Relaxed structures from a DFT study of the etch step (*Ge)(*GeCl)(*Si)SiCl + Cl(g) → (*Ge)(*Si)SiCl2 + *GeCl• (Cl• breaking the Si-Ge dimer bond, from the Si side) on Si0.5Ge0.5(100)-(2×1), with one Cl on each dimer atom

They can include metastable forms and reference structures, such as a clean host or a free molecule. Learned potentials proposed many of the starting structures, and made any amorphous part.

A slab (Cl9Ge28H16Si28, net moment 1 μB), relaxed in r2SCAN+rVV10 with the first 32 atoms held:
81
Lattice="11.0667 0 0 0 11.0667 0 0 0 27.5" pbc="T T F"
H 3.596 0.844 6.008
H 9.13 0.837 6.005
H 4.705 1.918 6.013
H 10.255 1.961 6.027
H 0.814 3.578 6.035
H 6.37 3.603 6.013
H 1.926 4.693 6.019
H 7.489 4.716 6.039
H 9.122 6.337 6.039
H 3.593 6.367 6
H 4.722 7.495 6.027
H 10.248 7.492 6.04
H 0.82 9.111 6.042
H 6.348 9.117 6.04
H 1.931 10.231 6.012
H 7.464 10.232 6.009
Ge 2.767 0 6.954
Ge 8.3 0 6.954
Si 0 2.767 6.954
Ge 5.533 2.767 6.954
Ge 2.767 5.533 6.954
Si 8.3 5.533 6.954
Si 0 8.3 6.954
Si 5.533 8.3 6.954
Si 1.383 1.383 8.337
Ge 6.917 1.383 8.337
Si 4.15 4.15 8.337
Ge 9.683 4.15 8.337
Si 1.383 6.917 8.337
Si 6.917 6.917 8.337
Ge 4.15 9.683 8.337
Ge 9.683 9.683 8.337
Si 2.724 2.806 9.668
Si 0.048 5.514 9.698
Ge 5.536 5.533 9.718
Ge 2.753 8.281 9.735
Si 8.259 8.301 9.682
Si 5.547 11.047 9.71
Ge 0.002 0.043 9.758
Ge 8.332 2.743 9.778
Ge 4.11 1.38 10.984
Ge 9.661 6.898 10.987
Si 1.366 4.126 11.123
Si 6.939 4.164 11.059
Si 1.4 9.7 11.06
Si 9.715 1.402 11.216
Ge 4.162 6.923 11.21
Ge 6.905 9.663 11.156
Ge 5.54 2.77 12.36
Si 8.281 5.54 12.373
Ge 11.056 8.32 12.366
Si 2.769 11.055 12.377
Si 0.034 2.767 12.568
Ge 2.727 5.495 12.595
Si 5.536 8.306 12.63
Ge 8.339 11.059 12.61
Si 1.433 1.295 13.825
Si 6.974 6.848 13.844
Si 4.102 9.766 13.848
Ge 6.827 1.41 13.919
Ge 4.216 4.088 13.926
Ge 9.655 4.234 13.864
Ge 1.289 6.962 13.926
Si 9.775 9.629 13.892
Si 5.014 0.442 15.132
Ge 3.268 2.178 15.115
Ge 7.771 3.306 15.13
Si 6.048 5.084 15.107
Ge 8.81 7.788 15.09
Ge 2.248 8.877 15.095
Si 0.481 10.606 15.083
Si 10.541 6.039 15.162
Cl 11.057 0.063 16.998
Cl 5.494 5.617 17.018
Cl 2.713 2.696 17.136
Cl 10.984 5.54 17.089
Cl 2.76 8.39 17.137
Cl 8.223 8.354 17.085
Cl 5.494 11.005 17.051
Cl 8.282 2.791 17.155
Cl 7.268 5.543 19.268

A slab (Cl9Ge28H16Si28), relaxed in r2SCAN+rVV10 with the first 32 atoms held:
81
Lattice="11.0667 0 0 0 11.0667 0 0 0 27.5" pbc="T T F"
H 3.596 0.844 6.008
H 9.13 0.837 6.005
H 4.705 1.918 6.013
H 10.255 1.961 6.027
H 0.814 3.578 6.035
H 6.37 3.603 6.013
H 1.926 4.693 6.019
H 7.489 4.716 6.039
H 9.122 6.337 6.039
H 3.593 6.367 6
H 4.722 7.495 6.027
H 10.248 7.492 6.04
H 0.82 9.111 6.042
H 6.348 9.117 6.04
H 1.931 10.231 6.012
H 7.464 10.232 6.009
Ge 2.767 0 6.954
Ge 8.3 0 6.954
Si 0 2.767 6.954
Ge 5.533 2.767 6.954
Ge 2.767 5.533 6.954
Si 8.3 5.533 6.954
Si 0 8.3 6.954
Si 5.533 8.3 6.954
Si 1.383 1.383 8.337
Ge 6.917 1.383 8.337
Si 4.15 4.15 8.337
Ge 9.683 4.15 8.337
Si 1.383 6.917 8.337
Si 6.917 6.917 8.337
Ge 4.15 9.683 8.337
Ge 9.683 9.683 8.337
Si 2.736 2.799 9.66
Si 0.041 5.519 9.69
Ge 5.531 5.537 9.714
Ge 2.744 8.29 9.738
Si 8.265 8.289 9.673
Si 5.539 11.058 9.701
Ge 0.007 0.039 9.763
Ge 8.337 2.736 9.775
Ge 4.115 1.381 11.006
Si 6.939 4.163 11.044
Ge 9.666 6.896 11.004
Si 1.372 4.133 11.086
Si 1.398 9.706 11.088
Ge 6.896 9.661 11.116
Si 9.719 1.397 11.222
Ge 4.159 6.927 11.207
Ge 5.552 2.792 12.359
Si 8.269 5.524 12.359
Ge 11.052 8.319 12.392
Si 2.772 11.061 12.399
Si 0.071 2.765 12.533
Ge 2.704 5.498 12.564
Si 5.53 8.335 12.599
Ge 8.342 11.021 12.581
Si 1.422 1.297 13.84
Ge 9.75 4.296 13.799
Si 7 6.899 13.779
Ge 6.744 1.298 13.866
Ge 4.176 4.076 13.886
Ge 1.292 6.948 13.945
Si 9.776 9.644 13.92
Si 4.106 9.767 13.867
Ge 8.219 2.838 15.033
Si 5.613 5.54 15.043
Ge 3.263 2.173 15.114
Ge 8.822 7.78 15.081
Ge 2.223 8.898 15.085
Si 0.483 10.613 15.079
Si 4.974 0.419 15.168
Si 10.554 6.052 15.175
Cl 6.826 4.369 16.395
Cl 4.585 6.644 16.401
Cl 9.01 2.077 16.868
Cl 2.757 2.757 17.139
Cl 10.976 5.462 17.091
Cl 8.165 8.226 17.099
Cl 0.166 10.968 17.07
Cl 5.563 11.005 17.071
Cl 2.492 8.676 17.235

A slab (Cl9Ge28H16Si28, net moment 1 μB), relaxed in r2SCAN+rVV10 with the first 32 atoms held:
81
Lattice="11.0667 0 0 0 11.0667 0 0 0 27.5" pbc="T T F"
H 3.596 0.844 6.008
H 9.13 0.837 6.006
H 4.704 1.918 6.013
H 10.255 1.961 6.027
H 0.814 3.578 6.035
H 6.37 3.603 6.013
H 1.926 4.693 6.019
H 7.489 4.716 6.039
H 9.122 6.337 6.039
H 3.593 6.368 6
H 4.722 7.494 6.027
H 10.248 7.492 6.04
H 0.82 9.111 6.042
H 6.348 9.117 6.04
H 1.931 10.231 6.012
H 7.464 10.232 6.009
Ge 2.767 0 6.954
Ge 8.3 0 6.954
Si 0 2.767 6.954
Ge 5.533 2.767 6.954
Ge 2.767 5.533 6.954
Si 8.3 5.533 6.954
Si 0 8.3 6.954
Si 5.533 8.3 6.954
Si 1.383 1.383 8.337
Ge 6.917 1.383 8.337
Si 4.15 4.15 8.337
Ge 9.683 4.15 8.337
Si 1.383 6.917 8.337
Si 6.917 6.917 8.337
Ge 4.15 9.683 8.337
Ge 9.683 9.683 8.337
Si 2.734 2.807 9.664
Si 0.044 5.521 9.696
Ge 5.533 5.536 9.722
Ge 2.752 8.281 9.741
Si 8.259 8.29 9.677
Si 5.537 11.055 9.706
Ge 0.003 0.041 9.758
Ge 8.332 2.742 9.777
Ge 4.119 1.395 11.001
Ge 9.653 6.891 11.002
Si 1.388 4.148 11.1
Si 6.939 4.162 11.059
Ge 6.88 9.644 11.124
Si 1.399 9.703 11.07
Si 9.716 1.402 11.212
Ge 4.159 6.922 11.222
Ge 5.558 2.783 12.388
Si 8.273 5.519 12.391
Ge 11.053 8.315 12.377
Si 2.771 11.064 12.383
Si 0.068 2.786 12.518
Ge 2.731 5.495 12.619
Si 5.528 8.313 12.639
Ge 8.319 11.022 12.556
Si 1.432 1.332 13.803
Ge 9.712 4.237 13.832
Si 6.986 6.852 13.846
Ge 6.818 1.339 13.889
Si 9.742 9.633 13.871
Si 4.073 9.764 13.876
Ge 4.235 4.082 13.956
Ge 1.298 6.986 13.961
Si 0.408 10.682 15.028
Si 4.999 0.432 15.142
Ge 3.263 2.178 15.13
Ge 7.999 3.068 15.101
Ge 8.813 7.79 15.099
Ge 2.147 8.981 15.109
Si 10.546 6.044 15.163
Si 5.616 5.549 15.254
Cl 4.31 6.904 16.073
Cl 11.033 0.082 16.964
Cl 8.741 2.344 16.989
Cl 6.45 4.812 16.994
Cl 10.968 5.519 17.094
Cl 8.202 8.309 17.108
Cl 5.511 11.006 17.059
Cl 2.717 2.709 17.153
Cl 2.349 8.836 17.272

A slab (Cl9Ge28H16Si28), relaxed in r2SCAN+rVV10 with the first 32 atoms held:
81
Lattice="11.0667 0 0 0 11.0667 0 0 0 27.5" pbc="T T F"
H 3.596 0.844 6.008
H 9.13 0.837 6.005
H 4.705 1.918 6.013
H 10.255 1.961 6.027
H 0.814 3.578 6.035
H 6.37 3.603 6.013
H 1.926 4.693 6.019
H 7.489 4.716 6.039
H 9.122 6.337 6.039
H 3.593 6.367 6
H 4.722 7.495 6.027
H 10.248 7.492 6.04
H 0.82 9.111 6.042
H 6.348 9.117 6.04
H 1.931 10.231 6.012
H 7.464 10.232 6.009
Ge 2.767 0 6.954
Ge 8.3 0 6.954
Si 0 2.767 6.954
Ge 5.533 2.767 6.954
Ge 2.767 5.533 6.954
Si 8.3 5.533 6.954
Si 0 8.3 6.954
Si 5.533 8.3 6.954
Si 1.383 1.383 8.337
Ge 6.917 1.383 8.337
Si 4.15 4.15 8.337
Ge 9.683 4.15 8.337
Si 1.383 6.917 8.337
Si 6.917 6.917 8.337
Ge 4.15 9.683 8.337
Ge 9.683 9.683 8.337
Si 2.737 2.799 9.66
Si 0.041 5.519 9.689
Ge 5.531 5.537 9.714
Ge 2.744 8.289 9.738
Si 8.265 8.289 9.673
Si 5.539 11.058 9.701
Ge 0.007 0.039 9.763
Ge 8.337 2.736 9.775
Ge 4.116 1.381 11.006
Si 6.939 4.163 11.045
Ge 9.666 6.895 11.004
Si 1.372 4.133 11.086
Si 1.399 9.706 11.087
Ge 6.896 9.661 11.116
Si 9.719 1.398 11.222
Ge 4.159 6.927 11.207
Ge 5.552 2.792 12.36
Si 8.269 5.524 12.359
Ge 11.052 8.318 12.391
Si 2.772 11.061 12.398
Si 0.072 2.765 12.532
Ge 2.704 5.498 12.564
Si 5.53 8.336 12.599
Ge 8.341 11.02 12.581
Si 1.422 1.297 13.838
Ge 9.751 4.295 13.8
Si 6.999 6.9 13.778
Ge 6.745 1.298 13.867
Ge 4.176 4.077 13.886
Ge 1.292 6.949 13.945
Si 9.776 9.644 13.918
Si 4.106 9.768 13.867
Ge 8.221 2.836 15.036
Si 5.612 5.542 15.043
Ge 3.262 2.174 15.114
Ge 8.822 7.781 15.08
Ge 2.222 8.899 15.085
Si 0.482 10.614 15.077
Si 4.974 0.42 15.169
Si 10.554 6.053 15.174
Cl 6.823 4.37 16.394
Cl 4.584 6.648 16.4
Cl 9.006 2.082 16.876
Cl 2.755 2.759 17.137
Cl 10.976 5.465 17.091
Cl 8.163 8.228 17.097
Cl 0.162 10.971 17.068
Cl 5.56 11.006 17.073
Cl 2.489 8.678 17.235
